Relaxed structures: amorphous As21Se50Te29

A learned potential made each cell by melting and quenching, and DFT then relaxed it at 0 K.

A cell of the glass, with its volume free (As20Se48Te28), relaxed in r2SCAN+rVV10:
96
Lattice="14.5248 0 0 0 14.5248 0 0 0 14.5248" pbc="T T T"
Te 7.396 10.661 0.223
Se 12.675 8.588 0.487
Te 13.01 0.599 1.08
As 5.116 13.192 1.134
Se 9.28 6.808 1.448
Se 2.846 14.018 1.359
Se 6.202 0.757 1.497
Te 8.604 14.105 1.636
Se 10.992 12.42 1.692
Te 9.618 10.199 1.785
Se 11.44 2.515 1.864
As 3.408 1.566 2.43
Se 6.049 7.111 2.367
Se 7.42 3.731 2.635
As 2.501 5.49 2.698
As 9.523 4.867 2.922
Se 0.02 12.42 2.91
Se 1.095 2.11 3.05
Se 3.805 7.572 2.991
Se 0.421 6.683 3.116
As 14.278 10.03 3.21
Se 5.297 12.034 3.346
As 10.162 1.531 3.669
Te 11.71 13.875 3.87
Te 13.345 4.9 4.134
As 6.436 5.449 4.165
As 1.956 12.444 4.423
Te 7.277 13.111 4.528
Se 1.731 10.043 4.629
Se 3.955 0.965 4.744
Se 3.258 4.643 4.801
Te 10.975 8.286 4.815
Se 12.51 10.339 4.847
Se 8.737 5.831 4.999
As 2.126 2.528 5.209
Se 8.578 10.98 5.196
Se 11.224 2.843 5.575
Te 13.247 1.322 5.905
Te 5.047 7.961 5.893
Te 12.467 6.464 6.251
Se 0.565 13.288 6.267
As 7.398 1.904 6.44
Te 2.462 7.61 6.822
Se 3.955 12.135 6.827
Se 5.637 3.497 6.853
Se 9.973 14.236 7.396
Se 8.055 10.799 7.473
Se 6.479 14.46 7.593
As 12.312 14.349 7.91
Se 14.439 3.823 7.981
Te 13.589 10.63 8.054
As 2.195 13.263 8.074
Se 8.727 2.913 8.188
Se 7.972 6.321 8.165
Se 2.777 1.111 8.408
Te 6.057 7.981 8.554
Te 3.639 10.35 8.706
As 6.841 4.288 8.825
Te 9.932 11.963 8.795
Te 3.227 5.951 8.939
Te 12.376 8.386 9.113
Se 0.667 5.719 9.224
Se 11.898 1.507 9.591
Se 6.042 0.787 9.741
As 13.828 2.837 10.093
Se 10.269 9.31 10.232
Se 11.517 5.447 10.386
Te 14.466 11.816 10.368
Te 1.353 1.145 10.54
Te 5.542 11.263 10.527
Se 8.152 0.502 10.775
Te 9.696 3.71 11.266
Se 2.276 8.999 11.305
Se 12.267 12.665 11.407
Te 3.85 2.955 11.573
As 5.948 5.996 11.714
Te 3.75 12.563 12.132
As 2.582 6.801 12.351
Te 12.317 6.559 12.497
Se 8.029 6.967 12.495
Se 8.319 11.468 12.512
Se 6.119 3.742 12.589
As 7.521 13.843 12.767
Te 10.859 8.967 12.94
As 3.142 10.247 13.237
Se 12.242 11.25 13.239
Se 13.37 1.83 13.337
Se 4.693 7.092 13.439
As 14.453 9.036 13.416
Se 9.894 3.975 13.714
Se 9.35 0.389 13.815
Te 0.006 4.061 13.875
Te 2.66 3.471 14.079
As 8.022 5.484 14.377
Se 1.305 7.252 14.366
Se 1.137 10.969 14.356

A cell of the glass, with its volume free (As22Se52Te30), relaxed in r2SCAN+rVV10:
104
Lattice="14.7671 0 0 0 14.7671 0 0 0 14.7671" pbc="T T T"
As 10.439 3.953 0.187
Se 3.753 13.575 0.222
Se 13.406 14.495 0.282
As 2.422 4.152 0.678
Te 13.356 8.501 0.714
Se 8.82 2.377 1.056
Te 3.901 7.14 1.075
Se 10.723 8.556 1.115
Te 2.12 11.718 1.127
Se 7.178 13.879 1.09
Te 9.151 12.379 1.342
Se 1.721 1.838 1.635
Te 13.486 5.656 1.61
Se 12.81 2.917 2.077
Se 5.171 3.565 2.164
As 10.265 6.503 2.353
Te 0.251 9.981 3.035
Se 12.19 12.277 2.963
Te 4.611 1.233 3.127
Te 5.77 10.715 3.115
As 12.011 14.705 3.155
Se 8.27 10.745 3.252
Se 0.703 13.991 3.415
Se 4.594 7.075 3.582
Se 1.848 5.101 3.677
Se 12.26 6.403 3.739
Te 0.725 2.738 3.808
Se 8.591 7.435 3.813
Se 9.81 0.374 3.999
As 4.225 4.756 4.164
As 14.171 12.229 4.369
Se 3.223 13.122 4.391
As 7.672 5.455 4.855
Se 11.445 9.939 4.882
Se 7.406 13.668 5.022
Se 13.103 0.276 5.323
Te 6.395 1.184 5.319
Se 9.464 3.897 5.397
Te 1.621 9.213 5.505
Te 5.323 12.099 5.696
Te 2.976 2.075 5.806
Se 14.707 6.311 6.206
Se 11.197 8.006 6.189
Te 10.334 11.686 6.448
As 2.334 14.18 6.412
Te 10.811 0.65 6.499
As 5.439 7.411 6.841
Se 14.425 9.789 7
Se 8.304 10.292 7.047
Se 7.623 6.397 7.088
Te 13.909 3.849 7.165
Te 10.877 4.951 7.224
Se 4.134 5.383 7.152
As 13.321 7.696 7.586
Se 1.521 2.914 7.87
Se 4.042 13.636 7.873
Se 14.245 13.311 8.308
As 2.155 6.132 8.403
Te 2.65 8.762 8.452
Se 12.487 1.692 8.55
Te 7.672 2.538 8.807
As 9.663 9.479 8.877
Se 5.292 8.413 9.028
Se 8.429 0.187 9.492
As 14.345 0.616 9.579
Te 9.71 4.088 9.69
Se 12.962 10.428 9.943
Te 7.956 7.772 10.107
Te 0.351 11.886 10.209
Se 4.196 2.582 10.258
Se 9.116 11.378 10.315
Te 13.124 4.931 10.412
Te 0.094 7.062 10.495
Te 5.649 4.646 10.619
Se 2.616 14.15 10.738
Te 3.219 6.126 11
As 11.104 12.554 11.277
As 6.996 10.031 11.426
Se 12.969 0.203 11.526
Te 3.803 11.932 11.565
As 9.123 1.004 11.691
Te 2.131 3.534 11.791
Se 11.106 8.16 11.77
As 13.029 9.556 12.2
Se 6.068 12.838 12.238
Se 6.935 1.32 12.628
Se 4.907 9.124 12.605
Se 1.667 0.387 12.724
Te 11.992 6.003 12.776
Se 9.486 13.652 12.773
As 14.433 13.723 13.002
Se 8.878 4.635 13.163
Se 11.892 11.448 13.267
Se 11.777 2.688 13.377
Se 8.263 9.831 13.42
Se 3.793 3.141 13.705
Se 1.319 10.388 13.756
Se 0.695 4.83 13.906
As 7.224 3.141 14.172
Se 1.142 8.11 14.168
As 6.275 9.069 14.594
As 13.722 2.124 14.749
Te 6.316 6.395 14.706
As 5.742 12.328 14.683

A cell of the glass, with its volume free (As20Se48Te28), relaxed in r2SCAN+rVV10:
96
Lattice="14.4717 0 0 0 14.4717 0 0 0 14.4717" pbc="T T T"
Te 2.003 10.172 0.14
Se 13.026 4.657 0.253
Se 7.571 5.418 0.319
Te 4.521 1.996 0.368
Se 14.182 8.896 0.467
Se 8.092 9.26 0.645
Se 13.63 12.897 0.932
Te 3.308 6.517 1.099
As 6.591 7.48 1.149
Te 11.082 13.219 1.201
As 11.01 5.087 1.545
Te 0.363 4.414 2.01
Se 11.44 7.426 2.003
Se 7.174 12.886 2.123
As 5.474 11.157 2.172
Te 6.557 4.086 2.29
Te 2.75 8.817 2.605
Se 1.671 0.953 2.699
Se 8.517 2.465 2.791
Te 10.679 10.868 2.951
Se 14.209 2.175 3.117
Se 11.208 0.398 3.164
Te 9.323 7.495 3.485
Te 14.214 10.678 3.515
Se 3.823 12.287 3.518
Se 11.739 4.114 3.663
Te 5.256 1.475 3.921
Se 14.084 6.913 3.924
Se 2.98 2.523 3.962
Te 8.531 12.214 4.186
Se 9.642 3.465 4.594
Te 2.021 6.771 4.794
Se 13.156 8.851 5.015
Te 6.614 9.797 4.982
Se 13.986 12.775 4.965
As 11.582 13.322 5.013
Se 5.033 7.67 5.488
Se 10.636 6.755 5.57
As 4.666 11.509 5.658
Te 7.015 6.108 5.79
Se 11.672 0.844 6.4
Se 6.371 13.125 6.403
Se 1.988 14.221 6.397
As 5.202 0.802 6.499
As 9.581 8.425 6.937
Te 1.888 2.23 6.955
Te 1.277 9.119 7.042
Se 7.233 2.01 7.142
Se 13.253 4.452 7.336
As 12.138 10.543 7.527
Se 7.957 6.935 7.998
Se 11.02 4.532 8.052
Se 6.026 3.602 8.355
Te 3.735 9.003 8.467
Te 12.544 14.102 8.512
Se 1.875 5.286 8.576
Se 11.345 8.506 8.579
Se 10.745 12.172 8.612
Te 3.3 13.402 8.585
As 14.092 6.195 8.869
Te 14.357 10.588 9.012
Te 0.249 1.893 9.181
Se 7.144 10.042 9.447
As 6.876 12.417 9.953
As 11.569 3.606 10.215
As 5.309 2.291 10.306
Se 7.38 1.074 10.445
Te 1.288 14.07 10.401
As 2.938 5.906 10.66
Se 13.153 5.334 10.94
Se 4.687 12.432 10.936
Te 2.98 9.682 11.036
As 9.627 6.674 11.051
Se 9.495 4.228 11.255
Se 1.415 7.574 11.448
Se 7.271 6.97 11.55
Se 9.684 9.719 11.609
As 11.323 0.433 11.707
Se 5.995 4.073 11.757
As 7.306 9.379 11.77
Se 8.175 12.636 12.067
Te 2.11 3.896 12.202
Se 13.531 0.922 12.382
Se 11.493 12.507 12.364
As 6.786 0.085 12.56
Te 13.245 9.772 12.751
As 13.782 12.652 12.973
Se 3.04 0.809 13.055
Se 10.576 6.761 13.275
As 4.36 4.244 13.527
As 10.386 9.074 13.842
Te 10.62 1.577 14.014
Se 4.822 7.777 13.978
Se 8.045 1.324 14.241
Te 4.711 11.833 14.162
Se 2.624 13.363 14.347

A cell of the glass, with its volume free (As22Se52Te30), relaxed in r2SCAN+rVV10:
104
Lattice="14.9581 0 0 0 14.9581 0 0 0 14.9581" pbc="T T T"
Se 7.429 2.976 0.138
Se 0.359 12.934 0.129
Se 6.796 0.648 0.249
As 13.886 8.265 0.282
Se 6.928 9.348 0.262
Te 2.437 14.457 0.367
Se 14.53 5.933 0.493
Se 12.276 0.426 0.593
Se 2.82 10.078 0.663
As 10.888 13.459 1.032
Te 10.441 10.098 1.142
Se 6.048 12.788 1.287
Se 1.255 1.674 1.359
As 0.747 11.022 1.56
Se 12.792 4.996 1.761
Se 4.829 7.505 1.998
As 5.694 9.746 2.244
As 13.643 14.617 2.425
Te 12.424 8.731 2.497
Te 8.75 0.484 3.083
Se 10.039 2.696 3.126
As 3.441 3.529 3.123
Se 5.272 1.867 3.204
Se 12 13.044 3.182
Se 9.062 6.173 3.316
As 8.025 3.961 3.476
Te 4.031 14.627 3.464
Se 1.324 12.222 3.567
As 1.076 0.896 3.663
Se 7.828 9.358 3.774
Se 13.673 4.658 3.874
Se 13.603 1.524 4.023
Te 3.269 7.095 4.002
Se 4.567 5.024 4.673
As 1.129 10.109 4.736
Se 1.99 2.786 4.864
As 7.546 7.144 4.973
Se 4.561 11.283 5.071
Te 13.623 6.971 5.245
As 7.664 11.425 5.246
Se 10.057 11.311 5.482
Se 8.54 14.797 5.532
Te 13.653 10.257 5.807
Te 4.753 13.726 6.022
Te 7.825 3.895 6.147
As 10.498 13.565 6.266
Te 13.764 14.219 6.25
Se 1.347 14.162 6.404
Se 2.826 10.416 6.458
Te 10.438 4.518 6.644
Se 9.133 7.649 6.684
Te 0.876 6.402 6.824
Te 4.355 1.831 7.027
Te 11.647 2.066 7.162
Te 14.149 4.026 7.355
Se 5.389 7.802 7.392
Se 7.013 10.913 7.524
Se 13.453 12.011 7.644
As 5.244 5.404 7.875
Te 2.248 0.609 8.423
Se 9.513 13.495 8.487
As 7.499 7.828 8.567
As 9.21 11.111 8.577
Te 0.791 9.355 8.849
Te 6.307 0.939 8.907
Se 3.3 5.143 9.26
Se 7.146 5.586 9.418
Te 11.849 5.746 9.423
Te 0.279 2.838 9.561
Se 5.305 13.835 9.834
Te 1.929 11.632 9.893
Se 9.534 2.111 9.951
As 11.958 2.179 10.09
Se 12.418 14.705 10.097
As 14.801 14.663 10.344
Se 8.101 11.111 10.727
As 1.64 7.644 10.756
Te 9.924 7.127 10.859
Se 13.813 6.068 11.094
As 4.399 5.914 11.346
Se 3.856 8.321 11.274
Se 0.073 12.486 11.405
Se 3.447 1.777 11.6
As 13.344 8.39 11.629
Se 5.605 2.811 11.891
Se 4.143 14.536 11.923
Te 8.745 2.581 12.365
Te 10.113 11.312 12.353
Se 0.353 0.648 12.546
Te 14.447 3.059 12.647
Se 0.553 8.806 12.61
Se 11.972 2.584 12.685
Se 5.337 11.387 12.724
Te 10.204 14.071 12.672
Se 9.816 5.297 12.76
Te 7.516 14.793 12.827
Se 2.894 5.113 12.977
Se 12.065 8.16 13.666
Te 3.058 11.811 13.692
Se 5.883 6.017 14.006
As 5.147 3.69 14.136
As 7.063 11.745 14.485
Te 8.345 6.114 14.695
Se 12.054 11.628 14.814

A cell of the glass, with its volume free (As20Se48Te28), relaxed in r2SCAN+rVV10:
96
Lattice="14.5307 0 0 0 14.5307 0 0 0 14.5307" pbc="T T T"
Se 8.728 9.31 0.131
Se 13.996 12.395 0.278
Te 12.926 3.656 0.417
As 3.488 1.434 0.495
Se 10.284 3.482 0.454
Te 1.623 3.645 0.456
Se 1.815 12.744 0.527
Se 11.188 14.177 0.527
Se 4.79 13.69 1.037
Se 7.912 0.938 1.093
As 1.09 6.628 1.189
Te 0.378 9.196 1.157
As 13.449 14.498 1.313
As 10.147 1.414 1.834
Se 3.423 7.015 1.837
Se 6.949 4.598 1.902
Te 10.509 9.561 2.062
Te 11.049 6.931 2.235
Te 6.69 7.898 2.474
Te 5.619 10.47 2.501
Se 4.944 3.627 2.64
Se 2.527 1.3 2.715
As 7.382 13.741 2.756
Te 12.866 2.846 3.083
Se 14.52 6.311 3.312
As 3.982 13.931 3.263
Te 8.619 3.603 3.619
As 0.62 4.025 3.682
As 3.672 5.446 3.654
Se 13.343 13.895 3.744
Te 0.21 11.822 4.007
Se 9.525 13.696 3.982
Se 5.966 0.46 4.268
Se 13.09 9.88 4.323
Te 2.831 9.275 4.357
Te 9.84 5.873 4.569
Se 6.899 11.181 4.575
Te 5.692 6.74 4.755
Se 3.207 11.407 5.729
Se 10.578 1.842 5.759
Se 10.368 8.732 5.901
As 8.779 0.234 6.017
Se 0.112 3.842 6.046
As 11.704 10.771 6.094
Se 2.265 7.502 6.182
As 2.322 2.987 6.384
Se 1.986 0.554 6.495
As 5.422 10.856 6.496
Te 6.136 3.068 6.807
Se 14.504 7.417 6.76
Te 14.115 0.119 7.082
Se 5.809 13.038 7.433
Se 10.171 3.315 7.628
Se 8.106 6.816 7.699
Se 10.126 13.57 7.661
As 0.332 9.568 7.772
Te 4.711 5.131 7.92
Se 9.01 11.542 7.973
As 9.88 8.362 8.236
Se 12.677 10.432 8.313
Te 8.061 2.261 8.611
Se 2.683 3.742 8.665
Se 11.538 6.669 8.939
Se 2.838 11.77 9.155
As 7.071 12.227 9.339
Se 14.325 14.316 9.62
Te 3.714 9.481 9.729
Se 6.473 9.968 9.693
Se 7.926 6.413 9.999
Se 0.876 8.534 9.953
Se 3.391 0.488 10.168
As 10.113 5.303 10.29
Se 0.588 1.875 10.351
As 12.963 3.004 10.576
As 10.686 0.344 10.732
Te 5.912 0.465 10.75
As 2.725 12.964 11.319
Te 4.445 6.56 11.474
Se 9.575 11.39 11.549
Se 11.519 12.676 11.452
Te 14.494 10.328 11.578
Se 13.87 4.847 11.856
Se 8.666 0.259 12.021
Te 5.735 2.955 12.039
Se 12.078 1.58 12.294
As 1.654 4.279 12.435
Se 4.838 12.397 12.354
Se 10.427 6.277 12.522
Te 8.472 2.999 12.56
Se 2.129 6.664 12.588
Te 5.656 8.29 13.33
Te 8.115 5.777 13.452
Te 13.229 8.878 13.505
Se 1.853 0.184 13.737
Te 3.853 10.327 13.66
Te 8.427 11.672 13.832

A cell of the glass, with its volume free (As22Se52Te30), relaxed in r2SCAN+rVV10:
104
Lattice="14.7749 0 0 0 14.7749 0 0 0 14.7749" pbc="T T T"
Se 6.061 1.558 0.158
Se 13.388 8.645 0.177
Se 3.549 4.591 0.316
Se 14.444 0.228 0.73
Te 7.204 12.626 0.932
As 14.67 4.073 1.337
As 4.779 3.007 1.639
As 2.986 7.807 1.582
Se 12.377 3.414 1.733
Se 1.866 9.918 1.753
Se 10.217 14.503 1.958
As 11.96 12.772 2.145
Te 1.205 13.596 2.338
Se 6.433 4.628 2.388
Te 8.35 8.033 2.424
Se 10.813 7.549 2.528
Te 8.519 3.196 2.555
Se 1.351 2.6 2.654
Se 10.154 11.25 2.691
Te 6.24 14.476 2.682
Se 4.958 8.193 2.915
Te 14.364 6.058 2.992
Se 13.583 10.105 3.181
Se 2.029 6.459 3.426
As 11.438 9.549 3.895
As 14.274 1.912 4.004
Te 5.171 10.581 4.17
Se 2.811 11.965 4.449
Se 14.619 14.267 4.396
Te 10.015 0.127 4.46
Te 3.727 1.404 4.942
Te 7.989 9.455 4.982
Se 6.332 13.215 5.049
Se 11.551 3.103 5.109
Te 7.331 6.515 5.278
Se 0.381 8.941 5.478
As 0.702 11.377 5.587
As 8.696 12.831 5.592
Te 3.309 4.103 5.666
As 9.29 3.726 5.918
Se 9.769 6.158 5.921
Se 0.07 2.315 6.329
Se 3.963 7.803 6.595
Te 12.357 11.519 6.623
Te 0.324 4.862 6.711
Se 6.677 4.436 6.813
As 12.442 8.886 6.804
Se 12.015 0.038 7.093
Se 3.154 0.255 7.091
Te 4.707 10.105 7.346
As 12.083 2.495 7.371
Se 12.692 5.59 7.507
Se 8.736 14.248 7.602
Te 1.541 8.045 7.652
Se 7.199 9.673 7.664
Se 1.543 11.667 7.827
Se 10.24 8.951 8.012
Se 9.752 3.034 8.108
Te 3.395 3.76 8.421
Te 5.056 1.285 8.54
As 10.449 11.281 8.544
Te 6.614 13.44 8.834
Se 13.775 8.763 8.879
As 14.31 11.209 9.108
Te 5.74 5.391 9.183
Se 11.847 14.43 9.408
Se 0.344 1.666 9.603
As 12.549 5.563 9.944
Se 8.244 6.615 9.99
Se 4.275 9.627 10.056
As 14.127 14.356 10.294
Se 0.081 5.197 10.489
Se 3.513 13.295 10.46
Te 6.934 2.819 10.706
Se 11.974 3.303 10.661
Se 11.598 11.238 10.734
Se 8.847 0.956 11.342
Se 0.66 10.971 11.265
As 14.297 3.027 11.433
Te 11.118 8.815 11.428
As 3.081 11.141 11.44
Te 7.699 13.518 11.444
Se 4.101 5.999 11.548
Te 8.785 4.881 11.621
Se 2.769 3.043 11.763
Se 12.964 0.142 12.332
As 4.202 14.56 12.48
Te 6.175 8.045 12.692
As 4.651 4.126 12.931
Te 1.806 8.112 12.928
Se 2.301 1.146 13.08
As 13.672 7.143 13.09
Se 7.743 10.091 13.427
Se 11.429 6.018 13.758
Te 10.1 9.292 13.896
As 14.012 13.327 13.87
Te 11.859 3.51 14.009
Se 0.891 6.02 14.039
Te 7.269 5.956 13.965
Se 3.482 13.206 14.36
As 0.591 9.943 14.468
Se 11.889 12.363 14.539
Te 8.532 2.529 14.652
Se 5.064 11.529 14.679
